Relaxed structures: I-42m Cu2ZnGeS4(001) on Pna21 ZnGeN2(010)

1 cell of Cu2ZnGeS4(001) on 1 of ZnGeN2(010), with [100] along [001]; the film is strained by +3.4% and −1.5% in the plane and −1.1% along its normal. The learned potential PET-MAD placed the film on the substrate, for up to three pairs of terminations. DFT then relaxed up to 6 Å on each side of the interface, with the rest of the substrate held and the rest of the film rigid, and the same atoms of each slab alone.

The strained slab of I-42m Cu2ZnGeS4(001) alone (10 Cu, 5 Ge, 20 S and 5 Zn atoms), relaxed in r2SCAN+rVV10:
40
Lattice="5.1819 0 0 0 5.4392 0 0 0 38.4" pbc="T T F"
Cu 2.027 4.066 7.063
S 3.535 0.064 7.349
S 0.521 2.626 7.35
Zn 2.028 1.344 8.687
Ge 4.618 4.064 8.726
S 3.349 2.756 10.067
S 0.707 5.371 10.068
Cu 4.62 1.344 11.325
Cu 2.029 4.064 11.367
S 3.282 0.032 12.63
S 0.771 2.66 12.63
Ge 2.021 1.342 13.964
Zn 4.612 4.061 13.963
S 0.763 0.03 15.298
S 3.282 2.651 15.3
Cu 4.618 1.345 16.59
Cu 2.026 4.066 16.57
S 0.691 2.752 17.865
S 3.362 5.379 17.865
Zn 2.021 1.341 19.197
Ge 4.612 4.061 19.199
S 3.354 2.749 20.533
S 0.691 5.37 20.535
Cu 4.617 1.346 21.805
Cu 2.027 4.064 21.825
S 3.282 0.032 23.1
S 0.771 2.66 23.099
Ge 2.021 1.342 24.433
Zn 4.612 4.061 24.432
S 0.763 0.03 25.768
S 3.282 2.651 25.769
Cu 2.027 4.067 27.024
Cu 4.622 1.348 27.085
S 0.712 2.759 28.33
S 3.346 5.37 28.33
Zn 2.025 1.342 29.715
Ge 4.614 4.061 29.675
S 0.52 0.059 31.039
S 3.529 2.625 31.041
Cu 2.016 4.052 31.318

The interface (10 Cu, 17 Ge, 24 N, 20 S and 17 Zn atoms), relaxed in r2SCAN+rVV10:
88
Lattice="5.1819 0 0 0 5.4392 0 0 0 57.6" pbc="T T F"
N 3.163 2.27 6.803
N 0.75 0.405 7.085
Zn 5.032 2.155 7.109
Ge 2.498 0.713 7.249
Zn 2.579 3.211 8.498
N 3.332 5.062 8.456
Ge 0.012 5.018 8.554
N 0.553 3.254 8.659
N 0.553 0.531 10.078
Zn 2.589 0.462 10.217
Ge 5.174 2.307 10.178
N 3.313 2.367 10.256
N 0.731 3.08 11.682
Ge 2.591 3.138 11.777
Zn 0.004 4.986 11.77
N 3.152 4.909 11.874
N 3.152 2.189 13.282
Ge 2.591 0.418 13.379
Zn 0.004 2.267 13.386
N 0.731 0.36 13.474
N 3.322 5.079 14.892
Zn 2.595 3.172 14.98
Ge 0 5.021 14.987
N 0.561 3.25 15.084
N 0.561 0.53 16.492
Zn 2.595 0.453 16.596
Ge 0 2.301 16.589
N 3.322 2.36 16.684
N 0.731 3.08 18.102
Ge 2.591 3.138 18.197
Zn 0.004 4.986 18.19
N 3.152 4.909 18.294
N 3.152 2.189 19.702
Ge 2.588 0.419 19.794
Zn 0.003 2.266 19.802
N 0.73 0.363 19.895
N 3.321 5.085 21.302
Zn 2.59 3.188 21.371
Ge 5.18 5.024 21.411
N 0.559 3.251 21.485
N 0.553 0.532 22.924
Zn 2.579 0.502 22.992
Ge 0.023 2.306 23.018
N 3.344 2.369 23.097
Ge 2.525 3.344 24.412
N 0.752 3.121 24.481
Zn 5.108 4.935 24.611
N 3.159 4.995 24.659
Cu 2.383 0.715 25.978
S 3.28 2.559 26.884
S 0.549 5.332 26.945
Ge 4.489 1.216 28.241
Zn 1.897 3.889 28.22
S 0.554 2.526 29.586
S 3.213 5.335 29.57
Cu 4.474 3.939 30.843
Cu 1.895 1.209 30.867
S 3.139 2.623 32.14
S 0.628 5.25 32.139
Zn 4.469 1.212 33.472
Ge 1.878 3.932 33.473
S 0.62 2.62 34.808
S 3.139 5.241 34.809
Cu 1.883 1.217 36.08
Cu 4.475 3.935 36.099
S 3.219 2.531 37.374
S 0.548 5.343 37.374
Ge 4.469 1.213 38.708
Zn 1.878 3.932 38.707
S 0.548 2.522 40.044
S 3.211 5.34 40.042
Cu 1.884 1.216 41.334
Cu 4.474 3.937 41.315
S 3.139 2.623 42.609
S 0.628 5.25 42.609
Zn 4.469 1.212 43.941
Ge 1.878 3.932 43.943
S 0.62 2.62 45.277
S 3.139 5.241 45.279
Cu 1.884 1.218 46.533
Cu 4.479 3.938 46.594
S 3.203 2.521 47.84
S 0.569 5.35 47.839
Ge 4.471 1.212 49.184
Zn 1.882 3.933 49.225
S 0.377 2.65 50.548
S 3.386 5.216 50.55
Cu 1.873 1.204 50.828
